Relaxed structures from a DFT study of Hf in place of Ti at the 180° domain wall on (100) in tetragonal BaTiO3

They can include metastable forms and reference structures, such as a clean host or a free molecule. Learned potentials proposed many of the starting structures, and made any amorphous part.

The defect with the wall at one place (Ba36HfO108Ti35), relaxed in r2SCAN+rVV10:
180
Lattice="8.3186 0 0 0 7.8106 0 -0.0004 0 35.1627" pbc="T T T"
Ba 4.145 0.02 0.003
Ba 8.305 0.02 0.002
O 2.065 1.971 0.003
O 6.225 1.972 0.002
Ba 4.145 3.925 0.003
Ba 8.305 3.925 0.002
O 2.065 5.876 0.003
O 6.225 5.877 0.003
O 2.114 0.018 1.951
O 6.273 0.019 1.95
O 0.102 1.972 1.957
Ti 1.933 1.973 1.955
O 4.262 1.972 1.957
Ti 6.093 1.973 1.954
O 2.114 3.924 1.951
O 6.273 3.924 1.95
O 0.102 5.877 1.957
Ti 1.933 5.879 1.954
O 4.262 5.877 1.957
Ti 6.093 5.878 1.954
Ba 4.087 0.019 3.902
Ba 8.247 0.02 3.902
O 2.114 1.972 3.903
O 6.273 1.972 3.903
Ba 4.087 3.925 3.902
Ba 8.247 3.925 3.902
O 2.114 5.877 3.903
O 6.273 5.878 3.903
Ti 6.088 1.971 5.85
Ti 1.928 5.877 5.85
O 2.107 0.02 5.851
O 6.267 0.02 5.852
O 0.102 1.972 5.852
Ti 1.928 1.971 5.854
O 4.263 1.972 5.851
O 2.107 3.925 5.851
O 6.267 3.925 5.852
O 0.102 5.877 5.851
O 4.263 5.878 5.851
Ti 6.088 5.877 5.852
Ba 4.086 0.02 7.8
Ba 8.247 0.02 7.8
O 2.115 1.973 7.799
O 6.273 1.972 7.802
Ba 4.086 3.924 7.8
Ba 8.247 3.924 7.8
O 2.116 5.878 7.798
O 6.274 5.877 7.801
O 2.107 0.02 9.746
O 0.1 1.972 9.749
Ti 6.089 1.973 9.746
O 2.107 3.925 9.746
O 0.102 5.877 9.747
Ti 1.927 5.877 9.743
O 4.264 5.877 9.748
Ti 6.088 5.879 9.749
O 6.267 0.019 9.751
Ti 1.927 1.971 9.755
O 4.264 1.972 9.75
O 6.267 3.923 9.751
Ba 4.085 0.022 11.698
Ba 8.247 0.021 11.697
O 2.112 1.973 11.696
O 6.274 1.97 11.705
Ba 4.085 3.923 11.698
Ba 8.247 3.922 11.697
O 2.118 5.879 11.685
O 6.275 5.875 11.701
O 2.106 0.025 13.638
Ti 6.097 1.975 13.645
O 2.106 3.922 13.638
O 0.093 5.877 13.644
Ti 1.922 5.876 13.627
O 4.27 5.877 13.641
Ti 6.091 5.88 13.648
O 6.271 0.018 13.658
O 0.095 1.972 13.652
Ti 1.924 1.97 13.663
O 4.269 1.972 13.653
O 6.272 3.922 13.658
O 2.124 5.879 15.537
Ba 4.119 0.036 15.596
Ba 8.232 0.025 15.603
O 2.099 1.973 15.604
O 6.273 1.97 15.615
Ba 4.119 3.909 15.596
Ba 8.232 3.919 15.603
O 6.253 5.876 15.613
O 6.257 0.018 17.58
O 2.138 0.089 17.58
O 0.084 1.972 17.579
Ti 1.911 1.972 17.579
O 4.278 1.972 17.58
Ti 6.094 1.973 17.58
O 2.139 3.855 17.58
O 6.257 3.924 17.58
Hf 2.028 5.878 17.58
O 4.239 5.878 17.58
Ti 6.165 5.879 17.579
O 8.301 5.877 17.58
O 6.272 1.972 19.545
O 6.252 5.877 19.547
Ba 4.12 0.036 19.564
Ba 8.232 0.025 19.558
O 2.098 1.972 19.556
Ba 4.12 3.909 19.564
Ba 8.232 3.92 19.558
O 2.122 5.877 19.623
O 2.112 0.023 21.527
O 6.277 0.02 21.506
O 0.094 1.972 21.506
Ti 1.929 1.973 21.497
O 4.268 1.972 21.504
Ti 6.102 1.972 21.515
O 2.112 3.92 21.526
O 6.277 3.923 21.506
O 0.092 5.877 21.515
Ti 1.927 5.879 21.532
O 4.269 5.877 21.516
Ti 6.096 5.878 21.511
Ba 4.143 0.021 23.465
Ba 8.305 0.023 23.469
O 2.061 1.971 23.469
O 6.226 1.972 23.459
Ba 4.143 3.924 23.465
Ba 8.305 3.923 23.469
O 2.064 5.877 23.479
O 6.225 5.877 23.463
O 2.017 0.019 25.418
O 6.175 0.019 25.412
Ti 2.198 1.974 25.411
O 4.03 1.972 25.418
Ti 6.354 1.974 25.422
O 8.185 1.972 25.421
O 2.018 3.924 25.418
O 6.175 3.923 25.412
Ti 2.199 5.879 25.424
O 4.031 5.877 25.423
Ti 6.355 5.879 25.417
O 8.186 5.877 25.422
Ba 0.043 0.021 27.367
Ba 4.201 0.021 27.367
O 2.017 1.971 27.369
O 6.175 1.971 27.365
Ba 0.043 3.926 27.367
Ba 4.201 3.925 27.367
O 2.016 5.876 27.371
O 6.175 5.876 27.366
O 2.023 0.018 29.317
O 6.181 0.018 29.315
Ti 2.203 1.974 29.313
O 4.029 1.972 29.316
Ti 6.361 1.975 29.318
O 8.186 1.972 29.316
O 2.023 3.924 29.317
O 6.181 3.923 29.315
Ti 2.203 5.88 29.317
O 4.028 5.877 29.317
Ti 6.361 5.881 29.315
O 8.186 5.877 29.316
Ba 0.043 0.021 31.265
Ba 4.202 0.021 31.265
O 2.017 1.971 31.265
O 6.176 1.971 31.264
Ba 0.043 3.926 31.265
Ba 4.202 3.926 31.265
O 2.016 5.876 31.266
O 6.176 5.876 31.265
O 2.017 0.018 33.218
O 6.176 0.019 33.217
Ti 2.197 1.974 33.212
O 4.029 1.972 33.211
Ti 6.356 1.973 33.214
O 8.187 1.972 33.211
O 2.017 3.924 33.218
O 6.176 3.924 33.217
Ti 2.197 5.879 33.213
O 4.028 5.877 33.212
Ti 6.356 5.878 33.213
O 8.187 5.878 33.211
